Relaxed structures: P63/mcm Sc5Si3(0001) on Pm-3m LaSn3(111)

3 cells of Sc5Si3(0001) on 4 of LaSn3(111), with [01-10] along [10-1]; the film is strained by −0.9% and −0.9% in the plane and +0.5% along its normal. The learned potential PET-MAD placed the film on the substrate, for up to three pairs of terminations. DFT then relaxed up to 6 Å on each side of the interface, with the rest of the substrate held and the rest of the film rigid, and the same atoms of each slab alone.

The interface (20 La, 60 Sc, 36 Si and 60 Sn atoms), relaxed in r2SCAN+rVV10:
176
Lattice="13.5232 0 0 -6.7616 11.7114 0 0 0 38.4" pbc="T T F"
Sn 1.843 1.067 7.599
Sn 4.906 1.071 7.607
Sn 8.604 1.067 7.599
Sn 11.667 1.071 7.607
Sn 3.379 3.719 7.607
Sn 10.14 3.719 7.607
Sn -1.538 6.923 7.599
Sn 1.525 6.927 7.607
Sn 5.223 6.923 7.599
Sn 8.287 6.927 7.607
Sn -0.002 9.574 7.607
Sn 6.76 9.574 7.607
La -0.003 3.905 7.783
La 6.759 3.905 7.783
La -3.383 9.761 7.783
La 3.378 9.761 7.783
Sn 3.375 0.086 10.325
Sn 10.137 0.086 10.325
Sn 1.748 2.891 10.333
Sn 5 2.891 10.327
Sn 8.51 2.891 10.333
Sn 11.762 2.891 10.327
Sn -0.005 5.942 10.325
Sn 6.756 5.942 10.325
Sn -1.633 8.747 10.333
Sn 1.619 8.747 10.327
Sn 5.129 8.747 10.333
Sn 8.381 8.747 10.327
La 6.754 0 10.415
La 13.515 0 10.415
La 3.373 5.855 10.415
La 10.134 5.855 10.415
Sn 0 1.952 13.084
La 3.381 1.952 13.084
Sn 6.762 1.952 13.084
La 10.142 1.952 13.084
Sn -1.69 4.88 13.084
Sn 1.69 4.88 13.084
Sn 5.071 4.88 13.084
Sn 8.452 4.88 13.084
Sn -3.381 7.808 13.084
La 0 7.808 13.084
Sn 3.381 7.808 13.084
La 6.762 7.808 13.084
Sn -5.071 10.736 13.084
Sn -1.69 10.736 13.084
Sn 1.69 10.736 13.084
Sn 5.071 10.736 13.084
La -3.397 9.777 15.608
Sn 1.736 1.029 15.795
Sn 5.02 1.019 15.785
Sn 10.133 3.847 15.836
Sn -1.718 6.769 15.775
Sn 8.498 6.766 15.78
Sn 0.024 9.847 15.762
La 3.377 9.841 15.789
Sn 6.731 9.809 15.782
Sn 8.388 1.008 15.874
Sn 11.895 1.002 15.895
La -0.024 3.922 15.884
La 6.773 3.914 15.863
Sn 3.375 4.148 15.898
Sn 1.608 6.95 15.979
Sn 5.151 6.961 15.978
Sn -1.739 8.748 18.142
Sn -4.938 8.729 18.201
La 6.41 0.036 18.445
Sn 1.966 2.869 18.401
Sn 4.804 2.883 18.406
La 10.164 5.644 18.524
Sn 6.752 6.263 18.514
La -6.362 11.704 18.467
Sn 0.068 6.329 18.573
Sn 3.368 11.634 18.613
La 3.4 6.118 18.757
Sn 11.722 2.731 19.009
Sn 8.621 2.757 19.066
Sn 1.678 9.061 19.776
Sn 5.086 9.07 19.769
Sn -3.37 10.803 20.075
Sc 0.46 4.154 20.491
Sc 6.31 4.154 20.501
Sc -1.254 8.018 20.819
Sc 7.949 7.977 20.827
Sc 8.27 0.315 20.907
Sc 11.988 0.315 20.902
Sc 3.373 2.104 21.106
Si 3.363 4.9 21.786
Si 0.639 1.761 22.046
Si 6.097 1.764 22.052
Sc 1.704 7.046 22.292
Sc 5.02 7.049 22.307
Si 0.643 9.62 22.285
Si 6.082 9.624 22.283
Si -3.402 8.867 22.378
Sc -1.762 3.155 22.47
Sc 8.491 3.151 22.496
Si -0.73 5.699 22.453
Si 7.448 5.697 22.479
Sc -3.4 6.1 22.531
Sc 3.365 9.918 22.469
Sc -5.047 11.063 22.487
Sc -1.75 11.063 22.496
Si 10.128 1.006 22.694
Sc 1.3 4.021 23.566
Sc 5.423 4.018 23.57
Sc 7.75 0.239 23.772
Sc 12.508 0.242 23.77
Sc -1.125 8.102 23.754
Sc 7.852 8.11 23.756
Si 0.699 6.459 25.07
Si 6.032 6.458 25.066
Si 3.367 11.166 25.122
Sc 1.757 1.2 25.219
Sc 4.976 1.197 25.223
Si -0.684 2.62 25.178
Si 7.418 2.619 25.186
Sc -1.74 5.092 25.227
Sc 8.469 5.094 25.238
Sc 3.366 6.162 25.203
Si -3.396 7.238 25.184
Sc 1.726 8.989 25.226
Sc 5.005 8.988 25.227
Si -0.73 10.416 25.24
Si 7.462 10.418 25.244
Sc 10.129 2.267 25.279
Si 3.365 3.357 25.323
Sc -3.396 10.047 25.268
Sc 7.87 0.244 26.675
Sc 12.383 0.243 26.676
Sc 1.108 4.148 26.675
Sc 5.622 4.147 26.676
Sc -1.14 8.05 26.676
Sc 7.87 8.052 26.675
Si 10.127 1.077 28.12
Si 0.706 1.782 28.126
Si 6.026 1.781 28.128
Sc 3.367 2.16 28.097
Sc -1.738 3.193 28.1
Sc 8.47 3.193 28.099
Si 3.366 4.981 28.12
Si -0.735 5.685 28.128
Si 7.468 5.686 28.126
Sc -3.395 6.064 28.097
Sc 1.709 7.097 28.099
Sc 5.024 7.096 28.1
Si -3.396 8.884 28.12
Si 0.706 9.59 28.126
Si 6.026 9.589 28.128
Sc 3.367 9.968 28.097
Sc -5.053 11 28.099
Sc -1.738 11 28.1
Sc 7.875 0.241 29.673
Sc 12.38 0.247 29.672
Sc 1.113 4.145 29.673
Sc 5.618 4.15 29.672
Sc 7.875 8.049 29.673
Sc -1.144 8.054 29.672
Si 7.564 2.667 30.84
Si 3.367 3.202 30.846
Si 0.802 6.571 30.84
Si -3.394 7.106 30.846
Si -5.959 10.475 30.84
Si 3.367 11.009 30.846
Sc 1.602 1.262 30.892
Sc 5.13 1.263 30.895
Sc 10.128 2.112 30.888
Si -0.832 2.668 30.85
Sc -1.631 5.167 30.895
Sc 8.363 5.166 30.892
Sc 3.366 6.016 30.888
Si 5.929 6.572 30.85
Sc 1.602 9.07 30.892
Sc 5.13 9.07 30.895
Sc -3.395 9.92 30.888
Si -0.832 10.476 30.85

The strained slab of P63/mcm Sc5Si3(0001) alone (60 Sc and 36 Si atoms), relaxed in r2SCAN+rVV10:
96
Lattice="13.5232 0 0 -6.7616 11.7114 0 0 0 24" pbc="T T F"
Sc 7.882 0.261 6.949
Sc 12.389 0.265 6.949
Sc 1.119 4.165 6.949
Sc 5.628 4.17 6.949
Sc -1.133 8.072 6.949
Sc 7.88 8.069 6.949
Si 10.134 1.081 8.255
Si 0.699 1.808 8.263
Si 6.047 1.808 8.253
Si 3.373 4.984 8.254
Si -0.715 5.711 8.254
Si 7.46 5.712 8.264
Si -3.389 8.888 8.253
Si 0.699 9.615 8.263
Si 6.047 9.615 8.254
Sc 3.372 2.233 8.608
Sc -1.685 3.184 8.611
Sc 8.429 3.184 8.608
Sc -3.389 6.137 8.608
Sc 1.667 7.087 8.608
Sc 5.077 7.088 8.611
Sc 3.372 10.041 8.608
Sc -5.094 10.991 8.608
Sc -1.685 10.991 8.611
Sc 7.883 0.266 9.838
Sc 12.388 0.261 9.838
Sc 1.121 4.169 9.838
Sc 5.626 4.165 9.838
Sc -1.136 8.069 9.838
Sc 7.883 8.073 9.838
Si -0.722 2.627 11.317
Si 7.469 2.628 11.319
Si 3.373 3.342 11.321
Si 0.707 6.532 11.319
Si 6.04 6.531 11.316
Si -3.388 7.246 11.321
Si -0.722 10.435 11.317
Si 7.469 10.436 11.319
Si 3.373 11.15 11.32
Sc 1.73 1.212 11.369
Sc 5.019 1.213 11.374
Sc 10.136 2.268 11.375
Sc -1.743 5.117 11.374
Sc 8.492 5.116 11.369
Sc 3.374 6.171 11.375
Sc 1.73 9.02 11.369
Sc 5.018 9.02 11.374
Sc -3.388 10.075 11.375
Sc 7.879 0.262 12.801
Sc 12.392 0.261 12.801
Sc 1.117 4.166 12.801
Sc 5.63 4.165 12.801
Sc -1.131 8.069 12.801
Sc 7.879 8.07 12.801
Si 10.136 1.095 14.246
Sc 3.376 2.179 14.223
Sc -1.729 3.211 14.225
Sc 8.479 3.211 14.224
Si 3.375 4.999 14.246
Sc -3.386 6.083 14.223
Sc 1.717 7.115 14.224
Sc 5.033 7.115 14.225
Si -3.387 8.903 14.246
Sc 3.376 9.986 14.223
Sc -5.044 11.019 14.224
Sc -1.729 11.019 14.225
Si 0.715 1.8 14.251
Si 6.035 1.799 14.253
Si -0.726 5.703 14.253
Si 7.477 5.704 14.251
Si 0.715 9.608 14.251
Si 6.035 9.607 14.253
Sc 7.884 0.26 15.799
Sc 12.389 0.265 15.798
Sc 1.122 4.163 15.799
Sc 5.627 4.169 15.798
Sc -1.135 8.073 15.798
Sc 7.884 8.067 15.799
Sc 1.611 1.28 17.018
Sc 5.139 1.281 17.02
Sc 10.137 2.13 17.014
Si -0.823 2.686 16.976
Si 7.573 2.686 16.965
Si 3.376 3.22 16.972
Sc -1.622 5.185 17.02
Sc 8.372 5.184 17.018
Sc 3.375 6.034 17.014
Si 0.811 6.589 16.965
Si 5.938 6.59 16.976
Si -3.385 7.124 16.972
Sc 1.61 9.088 17.018
Sc 5.139 9.089 17.02
Sc -3.386 9.938 17.014
Si -5.95 10.493 16.965
Si -0.823 10.494 16.976
Si 3.376 11.028 16.972

The interface (20 La, 60 Sc, 36 Si and 60 Sn atoms), relaxed in r2SCAN+rVV10:
176
Lattice="13.5232 0 0 -6.7616 11.7114 0 0 0 38.4" pbc="T T F"
Sn 1.843 1.067 7.153
Sn 4.906 1.071 7.161
Sn 8.604 1.067 7.153
Sn 11.667 1.071 7.161
Sn 3.379 3.719 7.161
Sn 10.14 3.719 7.161
Sn -1.538 6.923 7.153
Sn 1.525 6.927 7.161
Sn 5.223 6.923 7.153
Sn 8.287 6.927 7.161
Sn -0.002 9.574 7.161
Sn 6.76 9.574 7.161
La -0.003 3.905 7.337
La 6.759 3.905 7.337
La -3.383 9.761 7.337
La 3.378 9.761 7.337
Sn 3.375 0.086 9.879
Sn 10.137 0.086 9.879
Sn 1.748 2.891 9.887
Sn 5 2.891 9.881
Sn 8.51 2.891 9.887
Sn 11.762 2.891 9.881
Sn -0.005 5.942 9.879
Sn 6.756 5.942 9.879
Sn -1.633 8.747 9.887
Sn 1.619 8.747 9.881
Sn 5.129 8.747 9.887
Sn 8.381 8.747 9.881
La 6.754 0 9.969
La 13.515 0 9.969
La 3.373 5.855 9.969
La 10.134 5.855 9.969
Sn 0 1.952 12.638
La 3.381 1.952 12.638
Sn 6.762 1.952 12.638
La 10.142 1.952 12.638
Sn -1.69 4.88 12.638
Sn 1.69 4.88 12.638
Sn 5.071 4.88 12.638
Sn 8.452 4.88 12.638
Sn -3.381 7.808 12.638
La 0 7.808 12.638
Sn 3.381 7.808 12.638
La 6.762 7.808 12.638
Sn -5.071 10.736 12.638
Sn -1.69 10.736 12.638
Sn 1.69 10.736 12.638
Sn 5.071 10.736 12.638
La 0.01 3.988 15.145
Sn 10.095 4.109 15.094
Sn 1.471 0.869 15.213
Sn 3.434 4.161 15.288
Sn 8.156 0.874 15.363
Sn 11.669 1.196 15.434
La 6.756 3.938 15.398
Sn 1.893 6.842 15.396
Sn 5.067 6.913 15.391
Sn -0.068 9.827 15.438
Sn 6.698 9.839 15.361
Sn 5.011 0.947 15.488
Sn -1.86 6.74 15.54
La -3.466 9.757 15.453
La 3.359 9.883 15.459
Sn 8.572 6.773 15.633
Sn 1.812 2.95 17.467
Sn 9.874 0.866 17.94
La 13.258 0.191 18.048
Sn 5.067 2.646 18.01
Sn 1.541 8.438 18.026
Sn 5.399 8.873 18.109
La 10.873 4.148 18.158
Sn 7.58 5.635 18.261
La 4.211 5.941 18.442
La -0.352 11.238 18.462
Sn -1.187 7.516 18.62
Sn -3.732 11.506 18.699
Sn 7.844 2.716 18.821
Sn 8.188 9.01 18.837
Sn 0.992 5.464 19.044
Sc 3.276 10.241 19.624
Sn -0.375 2.733 19.844
Sc -3.705 6.76 19.839
Sc 2.956 2.618 19.96
Sc 9.473 1.635 21.125
Si 4.975 4.184 21.112
Si 11.904 0.192 21.166
Sc 7.716 4.616 21.213
Sc 1.005 8.378 21.192
Si 1.088 11.211 21.244
Si 3.794 0.279 21.308
Sc 6.187 1.734 21.299
Si 10.362 4.276 21.262
Si 3.663 8.038 21.267
Sc 6.087 9.401 21.257
Sc 1.07 0.533 21.449
Sc -0.696 5.481 21.448
Si -1.678 8.065 21.36
Sc -4.047 9.494 21.496
Sc 2.595 5.551 21.624
Si 7.812 7.322 21.661
Si 1.078 3.325 21.925
Sc 5.42 6.503 22.613
Sc -1.158 10.449 22.609
Sc -1.425 2.591 22.682
Sc 3.31 10.442 22.678
Sc 3.469 2.608 22.772
Sc -3.402 6.518 22.776
Si 1.006 1.854 24.015
Si 7.758 5.791 24.013
Sc 7.808 0.737 24.145
Sc 9.391 3.599 24.125
Si 5.11 8.888 24.148
Si 1.031 9.629 24.134
Si 5.164 1.07 24.192
Si 10.441 1.081 24.206
Sc 6.147 3.608 24.204
Si -1.661 4.972 24.233
Si 3.688 5.01 24.234
Sc -0.602 7.471 24.178
Sc 2.66 7.497 24.225
Sc 7.793 8.588 24.218
Si -3.033 8.921 24.177
Sc -4.073 11.406 24.228
Sc 6.133 11.384 24.151
Sc 1.002 4.657 24.33
Sc -1.23 2.629 25.647
Sc 3.281 2.628 25.648
Sc -3.481 6.532 25.648
Sc 5.531 6.533 25.647
Sc -1.23 10.437 25.647
Sc 3.281 10.436 25.648
Si 11.884 0.24 27.096
Si 3.668 0.278 27.093
Sc 1.022 0.633 27.057
Sc 6.138 1.674 27.059
Sc 9.44 1.681 27.061
Si 1.049 3.469 27.091
Si 5.122 4.144 27.096
Si 10.43 4.182 27.093
Sc 7.784 4.537 27.057
Sc -0.623 5.578 27.059
Sc 2.679 5.585 27.061
Si 7.811 7.373 27.091
Si -1.639 8.048 27.096
Si 3.668 8.085 27.093
Sc 1.022 8.441 27.057
Sc -4.083 9.489 27.061
Sc 6.138 9.482 27.059
Si 1.049 11.277 27.091
Sc -1.226 2.631 28.48
Sc 5.536 6.535 28.48
Sc -1.226 10.439 28.48
Sc 3.278 2.63 28.673
Sc -3.483 6.534 28.673
Sc 3.278 10.438 28.673
Sc 7.822 0.689 29.806
Sc 6.091 3.571 29.803
Sc 9.452 3.63 29.807
Sc 1.061 4.593 29.806
Sc -0.67 7.475 29.803
Sc 2.691 7.534 29.807
Sc 7.822 8.497 29.806
Sc -4.071 11.438 29.807
Sc 6.091 11.379 29.803
Si 5.176 1.022 30.002
Si 10.49 1.17 29.997
Si 0.941 1.791 30.008
Si -1.585 4.926 30.002
Si 3.728 5.074 29.997
Si 7.703 5.695 30.008
Si 5.176 8.829 30.002
Si -3.033 8.978 29.997
Si 0.941 9.599 30.008
Sc -1.231 2.635 31.353
Sc 5.53 6.539 31.353
Sc -1.231 10.442 31.353

The strained slab of P63/mcm Sc5Si3(0001) alone (60 Sc and 36 Si atoms), relaxed in r2SCAN+rVV10:
96
Lattice="13.5232 0 0 -6.7616 11.7114 0 0 0 25.6" pbc="T T F"
Sc 3.254 2.647 7.067
Sc -3.507 6.551 7.067
Sc 3.255 10.454 7.067
Si 11.841 0.207 8.397
Si 3.616 0.333 8.389
Si 1.075 3.488 8.401
Si 5.079 4.111 8.396
Si 10.377 4.237 8.39
Si 7.836 7.392 8.399
Si -1.683 8.015 8.397
Si 3.616 8.141 8.39
Si 1.075 11.296 8.4
Sc 0.974 0.709 8.634
Sc 6.072 1.634 8.63
Sc 9.482 1.685 8.635
Sc 7.736 4.613 8.633
Sc -0.69 5.538 8.63
Sc 2.721 5.588 8.635
Sc 0.975 8.516 8.633
Sc 6.072 9.441 8.63
Sc -4.041 9.492 8.634
Sc -1.253 2.645 9.769
Sc 5.509 6.549 9.769
Sc -1.253 10.453 9.769
Sc 3.258 2.641 9.941
Sc -3.504 6.545 9.941
Sc 3.257 10.449 9.941
Si 5.109 1.086 11.338
Si 10.44 1.123 11.335
Si 0.981 1.818 11.335
Si -1.653 4.99 11.338
Si 3.678 5.026 11.335
Si 7.742 5.722 11.335
Si -3.083 8.93 11.335
Si 5.109 8.894 11.338
Si 0.981 9.626 11.335
Sc 7.768 0.737 11.371
Sc 6.11 3.592 11.371
Sc 9.412 3.602 11.375
Sc 1.007 4.64 11.371
Sc -0.651 7.495 11.371
Sc 2.651 7.505 11.374
Sc 7.768 8.544 11.372
Sc -4.111 11.409 11.375
Sc 6.11 11.399 11.371
Sc -1.253 2.643 12.807
Sc 3.258 2.642 12.809
Sc -3.504 6.545 12.809
Sc 5.508 6.546 12.807
Sc 3.258 10.449 12.809
Sc -1.253 10.45 12.807
Sc 0.999 0.647 14.218
Sc 6.115 1.688 14.219
Sc 9.417 1.695 14.221
Sc 7.761 4.551 14.218
Sc -0.647 5.592 14.219
Sc 2.655 5.598 14.221
Sc 0.999 8.454 14.218
Sc -4.106 9.502 14.221
Sc 6.115 9.495 14.219
Si 3.645 0.291 14.253
Si 11.861 0.254 14.256
Si 1.026 3.482 14.251
Si 5.099 4.158 14.256
Si 10.406 4.195 14.253
Si 7.788 7.386 14.251
Si -1.662 8.062 14.256
Si 3.645 8.099 14.253
Si 1.026 11.29 14.251
Sc -1.249 2.645 15.64
Sc 5.513 6.549 15.64
Sc -1.249 10.452 15.64
Sc 3.255 2.643 15.834
Sc -3.506 6.547 15.834
Sc 3.255 10.451 15.834
Sc 7.799 0.703 16.966
Sc 6.068 3.585 16.963
Sc 9.429 3.644 16.968
Sc 1.038 4.606 16.966
Sc -0.693 7.489 16.963
Sc 2.668 7.547 16.968
Sc 7.799 8.51 16.966
Sc 6.068 11.393 16.963
Sc -4.094 11.451 16.968
Si 5.153 1.035 17.163
Si 10.467 1.184 17.157
Si 0.918 1.805 17.168
Si -1.608 4.939 17.163
Si 3.705 5.087 17.157
Si 7.68 5.709 17.168
Si 5.153 8.843 17.163
Si -3.056 8.991 17.157
Si 0.918 9.613 17.168
Sc -1.254 2.648 18.513
Sc 5.507 6.552 18.513
Sc -1.254 10.456 18.513

The interface (20 La, 60 Sc, 36 Si and 60 Sn atoms), relaxed in r2SCAN+rVV10:
176
Lattice="13.5232 0 0 -6.7616 11.7114 0 0 0 38.4" pbc="T T F"
Sn 1.843 1.067 7.41
Sn 4.906 1.071 7.418
Sn 8.604 1.067 7.41
Sn 11.667 1.071 7.418
Sn 3.379 3.719 7.418
Sn 10.14 3.719 7.418
Sn -1.538 6.923 7.41
Sn 1.525 6.927 7.418
Sn 5.223 6.923 7.41
Sn 8.287 6.927 7.418
Sn -0.002 9.574 7.418
Sn 6.76 9.574 7.418
La -0.003 3.905 7.594
La 6.759 3.905 7.594
La -3.383 9.761 7.594
La 3.378 9.761 7.594
Sn 3.375 0.086 10.136
Sn 10.137 0.086 10.136
Sn 1.748 2.891 10.144
Sn 5 2.891 10.138
Sn 8.51 2.891 10.144
Sn 11.762 2.891 10.138
Sn -0.005 5.942 10.136
Sn 6.756 5.942 10.136
Sn -1.633 8.747 10.144
Sn 1.619 8.747 10.138
Sn 5.129 8.747 10.144
Sn 8.381 8.747 10.138
La 6.754 0 10.226
La 13.515 0 10.226
La 3.373 5.855 10.226
La 10.134 5.855 10.226
Sn 0 1.952 12.895
La 3.381 1.952 12.895
Sn 6.762 1.952 12.895
La 10.142 1.952 12.895
Sn -1.69 4.88 12.895
Sn 1.69 4.88 12.895
Sn 5.071 4.88 12.895
Sn 8.452 4.88 12.895
Sn -3.381 7.808 12.895
La 0 7.808 12.895
Sn 3.381 7.808 12.895
La 6.762 7.808 12.895
Sn -5.071 10.736 12.895
Sn -1.69 10.736 12.895
Sn 1.69 10.736 12.895
Sn 5.071 10.736 12.895
Sn 8.405 0.958 15.516
La 0.02 3.856 15.549
Sn 3.403 3.916 15.515
Sn -1.718 6.846 15.526
Sn 1.638 0.944 15.599
Sn 5.051 0.97 15.609
Sn 10.131 3.881 15.642
Sn 1.774 6.821 15.569
Sn 8.391 6.854 15.562
Sn -0.012 9.776 15.556
Sn 11.813 0.982 15.668
La 6.744 3.9 15.724
Sn 5.1 6.856 15.703
La -3.438 9.789 15.7
La 3.426 9.778 15.717
Sn 6.742 9.782 15.74
Sn -0.001 6.056 18.015
La -3.392 6.055 18.123
Sn 1.841 2.77 18.25
La 0.1 11.63 18.206
La 3.306 5.649 18.267
Sn 1.508 8.587 18.401
La -0.073 0.167 18.505
Sn -1.442 3.339 18.483
Sn -1.542 8.709 18.513
Sn -3.368 11.639 18.542
Sn 10.156 0.388 18.603
Sn 5.07 2.778 18.568
Sn 5 8.675 18.599
Sn 6.654 5.953 18.703
Sn 8.189 8.787 18.697
Sn 8.626 3.028 18.824
Sc 2.936 1.726 20.93
Si 0.451 2.966 20.903
Sc -0.502 5.523 20.919
Si 1.947 6.987 20.923
Si -2.232 7.567 20.949
Sc 2.947 9.483 20.873
Si 4.617 3.875 21.04
Si -4.811 10.88 20.964
Si 4.672 11.575 21.001
Sc 11.268 2.595 21.107
Sc 4.681 6.691 21.134
Sc -2.132 10.444 21.098
Sc 6.26 1.686 21.172
Si 7.368 6.962 21.154
Sc 6.31 9.443 21.165
Si 0.454 10.904 21.174
Sc 9.681 5.433 21.29
Si 8.612 3.001 21.482
Sc 2.31 4.616 22.201
Sc 0.083 8.462 22.232
Sc 9.162 0.571 22.317
Sc 0.126 0.682 22.282
Sc -4.352 8.526 22.293
Sc 6.795 4.666 22.383
Si 1.922 2.261 23.745
Si 11.382 1.48 23.842
Si 7.309 2.255 23.796
Sc 4.604 2.608 23.837
Sc -0.525 3.64 23.811
Si 4.571 5.418 23.82
Si 0.524 6.134 23.757
Sc 2.963 7.561 23.822
Si -2.143 9.329 23.839
Si 1.917 10.023 23.817
Si 7.3 10.056 23.811
Sc -3.784 11.476 23.814
Si 8.705 6.151 23.882
Sc -2.15 6.502 23.858
Sc 6.263 7.549 23.909
Sc 4.61 10.372 23.855
Sc -0.493 11.458 23.869
Sc 9.747 3.645 23.961
Sc 0.127 0.701 25.27
Sc 9.114 0.675 25.282
Sc 2.335 4.596 25.252
Sc 6.851 4.583 25.304
Sc -4.394 8.517 25.286
Sc 0.114 8.478 25.261
Sc 2.966 1.641 26.709
Sc 6.255 1.64 26.709
Sc 11.373 2.696 26.706
Sc -0.507 5.544 26.709
Sc 9.727 5.545 26.709
Sc 4.611 6.6 26.706
Sc 2.966 9.449 26.709
Sc 6.255 9.447 26.709
Sc -2.151 10.504 26.706
Si 0.508 3.06 26.76
Si 8.714 3.061 26.763
Si 4.611 3.76 26.764
Si 1.952 6.964 26.763
Si 7.27 6.963 26.76
Si -2.151 7.663 26.764
Si -4.809 10.868 26.763
Si 0.508 10.867 26.76
Si 4.611 11.567 26.764
Sc 0.104 0.691 28.218
Sc 9.117 0.692 28.218
Sc 2.355 4.596 28.218
Sc 6.866 4.595 28.218
Sc -4.406 8.5 28.218
Sc 0.104 8.498 28.218
Sc 4.61 2.598 29.491
Sc -0.502 3.645 29.485
Sc 9.723 3.644 29.487
Sc -2.152 6.502 29.491
Sc 2.962 7.548 29.487
Sc 6.259 7.549 29.485
Sc 4.61 10.405 29.491
Sc -3.8 11.452 29.487
Sc -0.502 11.452 29.485
Si 11.372 1.461 29.758
Si 1.894 2.261 29.76
Si 7.328 2.262 29.758
Si 4.611 5.365 29.758
Si 0.566 6.166 29.758
Si 8.655 6.164 29.76
Si -2.151 9.269 29.758
Si 1.894 10.068 29.76
Si 7.328 10.069 29.758
Sc 0.098 0.69 31.116
Sc 9.118 0.694 31.115
Sc 2.357 4.597 31.115
Sc 6.86 4.593 31.116
Sc -4.405 8.501 31.115
Sc 0.098 8.497 31.116

The strained slab of P63/mcm Sc5Si3(0001) alone (60 Sc and 36 Si atoms), relaxed in r2SCAN+rVV10:
96
Lattice="13.5232 0 0 -6.7616 11.7114 0 0 0 24" pbc="T T F"
Si 4.62 3.668 6.949
Si -2.141 7.572 6.949
Si 4.62 11.475 6.949
Sc 2.875 1.687 6.959
Sc 6.366 1.687 6.959
Sc 11.382 2.568 6.96
Si 0.447 3.089 6.951
Si 8.794 3.089 6.952
Sc -0.395 5.591 6.96
Sc 9.636 5.591 6.96
Sc 4.62 6.472 6.96
Si 2.032 6.993 6.952
Si 7.209 6.993 6.951
Sc 2.875 9.495 6.959
Sc 6.366 9.495 6.96
Sc -2.141 10.376 6.96
Si -4.729 10.896 6.952
Si 0.447 10.896 6.951
Sc 0.111 0.68 8.15
Sc 9.129 0.679 8.15
Sc 2.367 4.583 8.15
Sc 6.873 4.584 8.15
Sc -4.394 8.487 8.15
Sc 0.111 8.488 8.15
Si 11.382 1.487 9.735
Si 1.939 2.228 9.733
Si 7.302 2.228 9.734
Sc 4.62 2.576 9.727
Sc -0.499 3.635 9.728
Sc 9.739 3.636 9.727
Si 4.62 5.391 9.736
Si 0.54 6.132 9.734
Si 8.701 6.132 9.733
Sc -2.141 6.48 9.727
Sc 2.978 7.54 9.727
Sc 6.263 7.539 9.728
Si -2.142 9.295 9.736
Si 1.939 10.035 9.733
Si 7.302 10.036 9.734
Sc 4.62 10.383 9.727
Sc -3.784 11.443 9.727
Sc -0.499 11.443 9.728
Sc 0.114 0.679 11.191
Sc 9.128 0.679 11.191
Sc 2.366 4.583 11.191
Sc 6.875 4.583 11.191
Sc -4.395 8.487 11.191
Sc 0.114 8.487 11.191
Sc 2.974 1.63 12.613
Sc 6.264 1.629 12.614
Sc 11.381 2.685 12.611
Sc -0.498 5.533 12.614
Sc 9.736 5.534 12.613
Sc 4.62 6.589 12.611
Sc 2.974 9.438 12.613
Sc 6.264 9.437 12.614
Sc -2.142 10.493 12.611
Si 0.517 3.049 12.665
Si 8.722 3.05 12.668
Si 4.619 3.749 12.668
Si 1.961 6.954 12.668
Si 7.278 6.952 12.665
Si -2.142 7.652 12.668
Si -4.801 10.857 12.668
Si 0.517 10.856 12.665
Si 4.619 11.556 12.668
Sc 0.113 0.68 14.122
Sc 9.126 0.681 14.123
Sc 2.364 4.585 14.123
Sc 6.874 4.584 14.122
Sc -4.397 8.489 14.123
Sc 0.113 8.488 14.122
Sc 4.619 2.587 15.396
Sc -0.494 3.634 15.39
Sc 9.732 3.634 15.392
Sc -2.143 6.491 15.396
Sc 2.97 7.537 15.392
Sc 6.268 7.538 15.39
Sc 4.619 10.395 15.396
Sc -3.791 11.441 15.392
Sc -0.494 11.442 15.39
Si 11.381 1.45 15.663
Si 1.902 2.25 15.665
Si 7.337 2.251 15.662
Si 4.619 5.354 15.663
Si 0.575 6.155 15.662
Si 8.664 6.154 15.665
Si -2.143 9.258 15.663
Si 1.902 10.057 15.665
Si 7.337 10.059 15.662
Sc 0.107 0.679 17.02
Sc 9.127 0.683 17.02
Sc 2.365 4.587 17.02
Sc 6.868 4.583 17.02
Sc -4.396 8.49 17.02
Sc 0.107 8.486 17.02
